Relaxed structures from a DFT study of an interstitial O2 molecule in amorphous In-Zn oxide (In:Zn = 5:1)

They can include metastable forms and reference structures, such as a clean host or a free molecule. Learned potentials proposed many of the starting structures, and made any amorphous part.

A periodic cell (In60O104Zn12, charge -2), relaxed in HSE06:
176
Lattice="13.2983 0 0 0 13.2983 0 0 0 13.2983" pbc="T T T"
In 2.891 0.774 0.025
O 5.955 11.184 0.061
Zn 6.408 13.101 0.246
In 12.494 5.305 0.27
In 0.626 11.662 0.282
In 7.924 10.335 0.39
In 6.84 5.338 0.498
O 10.999 6.872 0.466
In 4.351 7.446 0.534
O 8.298 8.245 0.525
O 0.823 0.613 0.551
O 0.474 3.672 0.588
In 11.115 8.964 0.803
O 2.806 12.069 0.849
O 3.325 2.603 0.949
O 0.674 6.699 0.873
O 13.185 9.672 0.919
O 3.054 8.917 1.012
In 10.474 12.782 0.98
O 9.946 10.69 1.2
O 3.356 5.504 1.405
O 6.316 0.994 1.744
Zn 10.536 3.36 1.732
O 12.438 12.038 1.719
O 11.537 1.495 1.833
O 5.921 6.924 1.786
O 8.506 5.652 2.032
In 1.845 3.75 2.129
O 6.035 4.199 2.202
In 4.916 2.321 2.414
O 11.639 4.835 2.381
Zn 10.384 6.355 2.449
In 7.799 7.795 2.527
O 8.988 2.641 2.6
O 7.527 9.987 2.627
In 0.077 0.398 2.663
Zn 3.282 12.299 2.733
Zn 4.752 5.579 2.836
In 1.088 7.178 2.777
O 10.049 8.345 2.843
Zn 12.954 10.272 2.9
O 9.47 12.892 2.861
In 7.742 0.858 3.112
O 1.036 2.132 3.229
In 9.484 10.628 3.288
In 7.755 4.178 3.372
O 12.892 8.332 3.443
O 3.839 0.723 3.515
O 3.52 3.474 3.559
O 1.008 5.194 3.57
O 1.535 12.225 3.627
O 1.4 10.765 3.673
In 10.57 1.371 3.76
O 2.657 7.605 3.966
O 4.314 11.286 3.997
O 11.373 10.454 4.216
O 12.133 0.166 4.285
O 6.807 12.693 4.328
O 6.303 2.564 4.365
In 12.299 4.69 4.413
O 7.544 7.016 4.444
In 6.39 10.567 4.383
O 5.296 8.872 4.59
In 3.276 9.516 4.628
O 10.808 6.177 4.665
In 2.359 1.831 4.761
O 4.65 5.633 4.798
In 11.35 8.291 4.779
O 8.791 1.327 4.917
O 11.304 2.955 4.909
In 2.488 5.607 5.027
O 8.48 10.812 5.18
In 4.964 13.103 5.178
Zn 5.817 7.196 5.297
In 4.723 3.577 5.373
O 8.077 4.428 5.363
In 11.925 11.952 5.593
In 8.953 6.251 5.768
In 8.398 12.853 5.912
O 2.634 3.713 6.029
O 4.075 1.441 6.066
O 9.746 8.242 6.132
O 0.896 1.351 6.215
In 7.554 2.607 6.234
O 13.296 4.822 6.258
O 5.479 11.563 6.538
O 10.591 0.123 6.574
O 0.338 11.451 6.604
O 2.143 6.602 6.718
O 3.202 9.427 6.713
In 11.07 2.154 6.771
O 12.472 8.169 6.75
Zn 9.148 10.033 6.907
O 6.947 0.767 7.002
O 11.02 10.78 7.194
In 0.977 3.203 7.323
O 5.612 3.581 7.284
O 5.643 7.175 7.293
O 9.221 2.77 7.465
In 0.2 6.491 7.495
In 1.041 13.156 7.63
In 3.527 7.601 7.77
O 8.554 11.853 7.762
O 8.937 6.162 7.905
In 12.844 9.942 7.854
In 10.441 7.646 8.042
In 4.077 10.804 8.014
In 4.369 1.815 8.082
O 12.317 2.801 8.21
In 6.649 12.351 8.328
O 2.253 1.809 8.534
In 5.836 5.357 8.45
Zn 6.86 8.467 8.539
In 10.509 12.422 8.457
O 8.73 9.014 8.6
O 2.446 11.99 8.595
O 4.772 13.143 8.688
O 11.855 6.151 8.835
O 12.624 13.003 8.867
O 6.002 10.279 8.957
O 1.298 7.164 9.153
O 1.008 4.204 9.262
O 3.999 5.966 9.334
In 9.043 2.622 9.435
O 3.723 8.882 9.422
O 11.473 8.943 9.364
O 7.255 4.149 9.579
O 0.608 10.287 9.596
O 10.069 0.832 9.758
In 12.198 4.171 9.828
O 6.652 6.933 9.813
In 8.547 5.814 10.004
O 4.881 2.238 10.061
O 10.116 4.18 10.282
In 1.841 8.778 10.331
In 2.015 5.649 10.417
O 10.245 11.646 10.406
In 1.732 2.42 10.45
In 9.607 9.589 10.482
O 6.901 12.702 10.495
In 1.881 11.848 10.575
In 4.72 0.191 10.733
In 12.046 0.304 10.74
In 11.917 7.265 10.738
O 9.774 7.271 10.836
In 4.781 7.368 10.805
O 13.012 2.192 11.113
Zn 12.486 10.226 11.12
In 6.078 10.608 11.069
O 4.106 11.495 11.103
O 2.45 0.56 11.24
In 6.41 2.998 11.15
In 8.869 13.116 11.296
O 8.293 2.139 11.377
O 12.793 5.48 11.436
O 2.657 3.975 11.485
O 0.113 8.416 11.525
O 7.967 10.09 11.6
O 13.262 12.037 11.614
O 2.684 7.254 11.698
Zn 9.476 3.684 12.137
O 10.995 9.408 12.071
O 1.95 10.309 12.148
O 5.066 8.925 12.166
O 8.312 5.286 12.282
O 5.135 6.065 12.49
O 11.046 0.528 12.553
O 4.9 0.697 12.695
Zn 9.278 6.982 12.763
O 5.881 3.597 12.959
In 3.923 4.304 13.041
In 3.896 10.541 13.092
O 11.037 3.626 13.185
In 1.294 8.401 13.21
In 12.573 2.054 13.254
O 8.413 12.662 13.273
